Relaxed surfaces of HgAl2S4 (P-42c)

Miller indices refer to the conventional cell with roughly a = 5.5 Å, c = 10.2 Å. A slab's termination, or an adsorbate's site, needn't be the most stable one. Unless it was free, the lattice is the bulk crystal's, which may come from another functional.

A (101) slab (8 Al, 4 Hg and 16 S atoms), relaxed in r2SCAN+rVV10:
28
Lattice="5.5156 0 0 0 11.7002 0 0 0 22.704" pbc="T T F"
S 1.31 4.906 7.023
S 3.951 11.214 7.042
Hg 5.399 9.669 8.064
S 4.136 7.295 8.19
S 1.526 1.493 8.281
Al 2.421 3.523 8.259
Al 0.016 5.618 8.68
Al 2.885 11.473 8.932
S 4.168 3.978 9.522
S 1.677 9.647 9.659
Al 2.837 7.718 9.973
Hg 0.028 1.949 10.273
S 1.462 5.962 10.413
S 4.022 0.101 10.887
S 4.022 8.349 11.817
S 1.462 2.488 12.291
Hg 0.028 6.5 12.431
Al 2.837 0.732 12.731
S 1.677 10.503 13.045
S 4.168 4.472 13.182
Al 2.885 8.677 13.772
Al 0.016 2.832 14.024
Al 2.421 4.926 14.445
S 1.526 6.957 14.423
S 4.136 1.155 14.514
Hg 5.399 10.481 14.64
S 1.31 3.544 15.681
S 3.951 8.936 15.662

A (101) slab with CO added as an adsorbate (16 Al, 1 C, 8 Hg, 1 O and 32 S atoms), relaxed in r2SCAN+rVV10 with the first 28 atoms held:
58
Lattice="11.0313 0 0 0 11.7002 0 0 0 22.704" pbc="T T F"
S 1.31 4.906 5.773
S 6.826 4.906 5.773
S 3.951 11.214 5.792
S 9.467 11.214 5.792
Hg 5.399 9.669 6.814
Hg 10.914 9.669 6.814
S 4.136 7.295 6.94
S 9.651 7.295 6.94
S 1.526 1.493 7.031
S 7.042 1.493 7.031
Al 2.421 3.523 7.009
Al 7.937 3.523 7.009
Al 0.016 5.618 7.43
Al 5.531 5.618 7.43
Al 2.885 11.473 7.682
Al 8.401 11.473 7.682
S 4.168 3.978 8.272
S 9.683 3.978 8.272
S 1.677 9.647 8.409
S 7.192 9.647 8.409
Al 2.837 7.718 8.723
Al 8.353 7.718 8.723
Hg 0.028 1.949 9.023
Hg 5.544 1.949 9.023
S 1.462 5.962 9.163
S 6.978 5.962 9.163
S 4.022 0.101 9.637
S 9.538 0.101 9.637
S 4.03 8.344 10.56
S 9.539 8.342 10.573
S 1.468 2.509 11.035
S 6.985 2.478 11.033
Hg 10.999 6.423 11.161
Hg 5.569 6.497 11.182
Al 8.345 0.725 11.476
Al 2.85 0.755 11.48
S 1.688 10.521 11.786
S 7.181 10.504 11.803
S 9.607 4.442 11.911
S 4.186 4.482 11.948
Al 2.881 8.675 12.499
Al 8.382 8.68 12.516
Al 11.02 2.839 12.738
Al 5.576 2.862 12.782
S 1.51 6.955 13.136
Al 2.406 4.928 13.16
S 7.019 6.988 13.179
S 9.659 1.14 13.255
S 4.151 1.189 13.263
Hg 5.367 10.51 13.387
Hg 10.932 10.468 13.377
Al 8.096 5.04 13.455
S 1.261 3.575 14.411
S 3.933 8.937 14.397
S 9.47 8.934 14.404
S 6.851 3.55 14.461
C 9.292 5.58 15.141
O 9.83 5.767 16.105

A (101) slab with CO added as an adsorbate (16 Al, 1 C, 8 Hg, 1 O and 32 S atoms), relaxed in r2SCAN+rVV10 with the first 28 atoms held:
58
Lattice="11.0313 0 0 0 11.7002 0 0 0 22.704" pbc="T T F"
S 1.31 4.906 5.773
S 6.826 4.906 5.773
S 3.951 11.214 5.792
S 9.467 11.214 5.792
Hg 5.399 9.669 6.814
Hg 10.914 9.669 6.814
S 4.136 7.295 6.94
S 9.651 7.295 6.94
S 1.526 1.493 7.031
S 7.042 1.493 7.031
Al 2.421 3.523 7.009
Al 7.937 3.523 7.009
Al 0.016 5.618 7.43
Al 5.531 5.618 7.43
Al 2.885 11.473 7.682
Al 8.401 11.473 7.682
S 4.168 3.978 8.272
S 9.683 3.978 8.272
S 1.677 9.647 8.409
S 7.192 9.647 8.409
Al 2.837 7.718 8.723
Al 8.353 7.718 8.723
Hg 0.028 1.949 9.023
Hg 5.544 1.949 9.023
S 1.462 5.962 9.163
S 6.978 5.962 9.163
S 4.022 0.101 9.637
S 9.538 0.101 9.637
S 9.562 8.355 10.546
S 4.01 8.355 10.578
S 1.461 2.479 11.042
S 6.976 2.482 11.043
Hg 0.027 6.497 11.181
Hg 5.55 6.522 11.185
Al 2.813 0.693 11.477
Al 8.358 0.735 11.479
S 1.603 10.5 11.775
S 7.236 10.49 11.825
S 4.174 4.473 11.915
S 9.677 4.473 11.932
Al 2.832 8.707 12.507
Al 8.477 8.672 12.527
Al 0.019 2.844 12.768
Al 5.515 2.82 12.767
S 4.131 1.131 13.248
Al 2.432 4.924 13.178
Al 7.924 4.928 13.188
S 1.527 6.948 13.173
S 7.068 6.975 13.164
S 9.628 1.194 13.282
Hg 5.421 10.422 13.368
Hg 10.93 10.631 13.552
S 1.321 3.544 14.426
S 6.802 3.551 14.425
S 9.575 8.869 14.395
S 3.877 9.004 14.416
C 1.521 11.589 15.522
O 2.113 0.152 16.439
